Relaxed surfaces of Cu2O3 (R-3c)

Miller indices refer to the conventional cell with roughly a = 5.0 Å, c = 13.5 Å. A slab's termination, or an adsorbate's site, needn't be the most stable one. Unless it was free, the lattice is the bulk crystal's, which may come from another functional.

A (10-14) slab (32 Cu and 48 O atoms), relaxed in r2SCAN+U:
80
Lattice="7.2409 0 0 0 9.8498 0 0 0 24.7007" pbc="T T F"
O 1.284 2.134 7.374
O 4.85 7.852 7.386
O 6.293 0.663 7.635
O 0.231 3.063 7.562
O 3.798 6.932 7.555
O 2.585 9.411 7.58
Cu 0.848 0.276 7.935
O 2.716 4.256 8.03
O 6.318 5.724 7.959
Cu 4.45 9.742 8.056
Cu 0.867 4.939 8.172
Cu 4.494 5.048 8.209
Cu 2.233 7.734 8.253
Cu 5.946 2.306 8.377
O 0.597 8.443 8.641
O 4.298 1.64 8.763
Cu 2.406 2.623 8.829
Cu 6.001 7.332 8.805
O 1.643 6.284 9.242
O 5.347 3.811 9.398
O 1.72 1.124 9.803
O 5.304 8.793 9.812
O 6.463 1.664 10.545
O 2.733 3.242 10.543
O 6.341 6.701 10.523
O 2.838 8.243 10.508
Cu 4.602 2.409 10.625
Cu 0.988 7.528 10.634
Cu 0.912 2.442 10.85
Cu 4.516 7.438 10.82
Cu 2.277 4.994 11.112
Cu 5.902 4.899 11.161
O 4.046 5.716 11.344
Cu 2.412 0.053 11.411
O 0.463 4.186 11.358
Cu 5.993 9.849 11.432
O 4.185 0.763 11.492
O 0.569 9.14 11.627
O 5.077 3.475 12.13
O 1.492 6.378 12.088
O 1.622 1.45 12.571
O 5.208 8.396 12.613
O 6.13 5.635 13.074
O 2.515 4.162 13.209
O 6.236 0.739 13.343
Cu 0.707 4.926 13.269
Cu 4.288 4.872 13.29
O 2.654 9.058 13.357
Cu 0.798 0.026 13.54
Cu 4.422 9.78 13.589
Cu 5.787 2.483 13.851
Cu 2.183 7.337 13.88
Cu 2.098 2.516 14.076
Cu 5.711 7.246 14.067
O 3.967 1.683 14.157
O 0.237 3.261 14.156
O 3.861 6.532 14.193
O 0.358 8.074 14.178
O 4.979 3.801 14.897
O 1.395 5.982 14.889
O 1.353 1.114 15.303
O 5.056 8.49 15.459
Cu 4.294 2.302 15.871
O 2.402 3.285 15.938
Cu 0.698 7.443 15.896
O 6.102 6.332 16.059
Cu 0.753 2.619 16.324
Cu 4.466 7.041 16.447
Cu 2.205 9.727 16.491
Cu 5.832 9.836 16.529
Cu 2.249 5.032 16.645
O 3.983 0.669 16.671
O 0.381 9.051 16.742
Cu 5.851 4.649 16.766
O 6.468 1.862 17.139
O 0.406 4.262 17.066
O 4.114 5.364 17.12
O 2.901 7.843 17.145
O 5.416 2.791 17.327
O 1.849 6.923 17.315

A (10-14) slab (16 Cu and 24 O atoms, net moment 2.2 μB), relaxed in r2SCAN+U with the first 16 atoms held:
40
Lattice="4.9249 0 0 0 7.2409 0 0 0 23.8956" pbc="T T F"
O 1.712 2.832 10.515
O 3.213 6.452 10.515
Cu 2.462 0.995 10.744
Cu 2.462 4.616 10.744
Cu 0 2.354 11.316
Cu 0 5.975 11.316
O 0.751 0.518 11.545
O 4.174 4.138 11.545
O 3.423 1.539 12.35
O 1.502 5.16 12.35
O 0.751 2.561 13.155
O 4.174 6.181 13.155
Cu 0 0.725 13.384
Cu 0 4.345 13.384
Cu 2.462 2.084 13.957
Cu 2.462 5.704 13.957
O 3.514 1.877 7.162
O 1.419 5.505 7.161
O 0.727 2.976 7.786
O 4.205 6.608 7.787
Cu 0.037 1.169 7.992
Cu 4.9 4.79 8.002
O 1.699 0.764 8.746
Cu 2.456 2.594 8.669
O 3.227 4.382 8.749
Cu 2.474 6.215 8.668
O 3.915 1.82 9.773
O 1.01 5.441 9.771
O 1.68 0.257 14.073
O 3.246 3.877 14.082
O 3.848 1.201 15.067
O 1.076 4.824 15.067
O 1.864 2.374 16.036
O 3.068 5.999 15.99
Cu 2.378 0.52 16.07
Cu 2.551 4.144 16.071
Cu 4.919 2.042 16.416
Cu 0.008 5.645 16.422
O 0.738 0.152 16.818
O 4.195 3.788 16.829

A (11-23) slab (20 Cu and 30 O atoms, net moment 4 μB), relaxed in r2SCAN+U:
50
Lattice="5.3081 0 0 2.2847 8.2185 0 0 0 25.1197" pbc="T T F"
O 6.875 8.206 7.488
O 1.902 0.04 7.94
O 6.878 5.697 7.862
Cu 2.867 6.995 7.926
Cu 5.574 7.022 7.994
Cu 4.395 1.739 8.191
O 1.024 2.452 8.245
O 4.219 5.899 8.396
O 3.511 3.322 8.559
Cu 1.724 4.054 9.155
Cu 1.528 1.132 9.434
O 4.618 1.543 10.092
O 5.484 4.475 10.276
Cu 4.393 6.116 10.334
O 6.164 7 10.305
Cu 3.899 3.292 10.49
O 2.815 4.993 10.505
O 2.031 2.535 10.58
O 3.563 7.908 10.622
Cu 4.72 0.139 11.374
Cu 6.595 5.549 11.569
O 4.784 6.038 12.259
O 3.206 0.714 12.448
Cu 2.084 2.362 12.505
O 3.891 3.205 12.469
Cu 3.963 7.762 12.615
O 0.556 1.191 12.672
O 2.156 6.919 12.651
O 1.262 4.086 12.861
Cu 4.76 4.575 13.551
Cu 4.35 1.767 13.745
O 2.483 2.215 14.497
O 4.015 7.589 14.54
O 3.231 5.131 14.615
Cu 2.147 6.832 14.63
O 5.191 3.124 14.815
Cu 1.654 4.008 14.786
O 5.871 5.649 14.844
O 4.452 0.363 15.028
Cu 2.234 0.774 15.686
Cu 4.323 6.07 15.965
O 2.536 6.802 16.56
O 1.827 4.225 16.724
Cu 4.675 0.166 16.928
O 5.023 7.672 16.875
Cu 5.781 3.102 17.126
O 1.86 1.865 17.18
Cu 3.18 3.129 17.193
O 4.476 4.427 17.258
O 4.48 1.918 17.632

A (01-12) slab (12 Cu and 18 O atoms, net moment 0.2 μB), relaxed in r2SCAN+U:
30
Lattice="4.9249 0 0 0 5.3081 0 0 0 23.5396" pbc="T T F"
O 3.267 1.05 7.057
O 4.101 3.737 7.063
Cu 4.893 1.964 7.361
Cu 2.496 4.625 7.385
O 1.022 0.437 7.973
O 1.481 3.112 7.968
Cu 2.502 1.584 8.82
Cu 4.913 4.223 8.806
O 4.142 2.505 9.352
O 3.292 5.173 9.363
O 1.686 1.6 10.639
O 0.775 4.249 10.628
Cu 4.924 2.471 11.083
Cu 2.459 5.115 11.08
O 3.963 0.928 11.768
O 3.425 3.573 11.772
Cu 2.463 2.03 12.457
Cu 0.004 4.693 12.46
O 1.688 0.251 12.911
O 0.777 2.901 12.9
O 3.245 1.996 14.187
O 4.095 4.636 14.177
Cu 2.475 0.278 14.734
Cu 4.885 2.917 14.719
O 0.981 1.389 15.572
O 1.44 4.064 15.567
Cu 2.494 2.536 16.179
Cu 4.891 5.183 16.154
O 3.286 0.763 16.476
O 4.12 3.451 16.482

A (01-15) slab (20 Cu and 30 O atoms, net moment 4 μB), relaxed in r2SCAN+U:
50
Lattice="4.9249 0 0 2.4625 8.4036 0 0 0 25.7643" pbc="T T F"
O 5.707 3.442 6.927
O 3.107 2.354 7.424
Cu 2.324 3.984 7.646
O 0.721 0.842 8.233
O 6.481 5.563 8.189
Cu 4.827 2.687 8.492
Cu 2.49 1.107 8.677
O 3.802 4.434 8.661
Cu 4.745 6.075 8.812
O 5.46 7.815 9.301
O 1.445 3.239 9.655
O 3.811 1.73 9.847
Cu 4.835 0.009 9.887
Cu 2.299 5.018 9.985
O 3.307 6.709 9.969
O 5.624 5.628 10.848
O 1.346 0.735 11.111
Cu 2.353 2.405 11.128
Cu 4.8 7.391 11.164
O 3.179 4.129 11.568
O 6.568 8.084 11.747
Cu 4.867 1.316 12.251
O 0.887 2.972 12.308
Cu 4.888 4.706 12.341
O 4.162 6.518 12.837
O 3.225 1.843 12.927
Cu 2.499 3.654 13.423
O 6.501 5.388 13.456
Cu 2.52 7.044 13.514
O 0.819 0.276 14.017
O 4.209 4.232 14.196
Cu 2.587 0.969 14.601
Cu 5.035 5.956 14.637
O 6.041 7.625 14.653
O 1.763 2.732 14.916
O 4.081 1.651 15.795
Cu 5.088 3.342 15.78
O 3.576 6.63 15.918
Cu 2.552 8.351 15.877
O 5.942 5.121 16.11
O 1.927 0.545 16.464
Cu 2.643 2.285 16.952
O 3.586 3.926 17.104
Cu 4.897 7.253 17.088
Cu 2.56 5.673 17.273
O 6.666 7.518 17.531
O 0.907 2.797 17.576
Cu 5.063 4.376 18.118
O 4.28 6.007 18.34
O 1.68 4.919 18.838
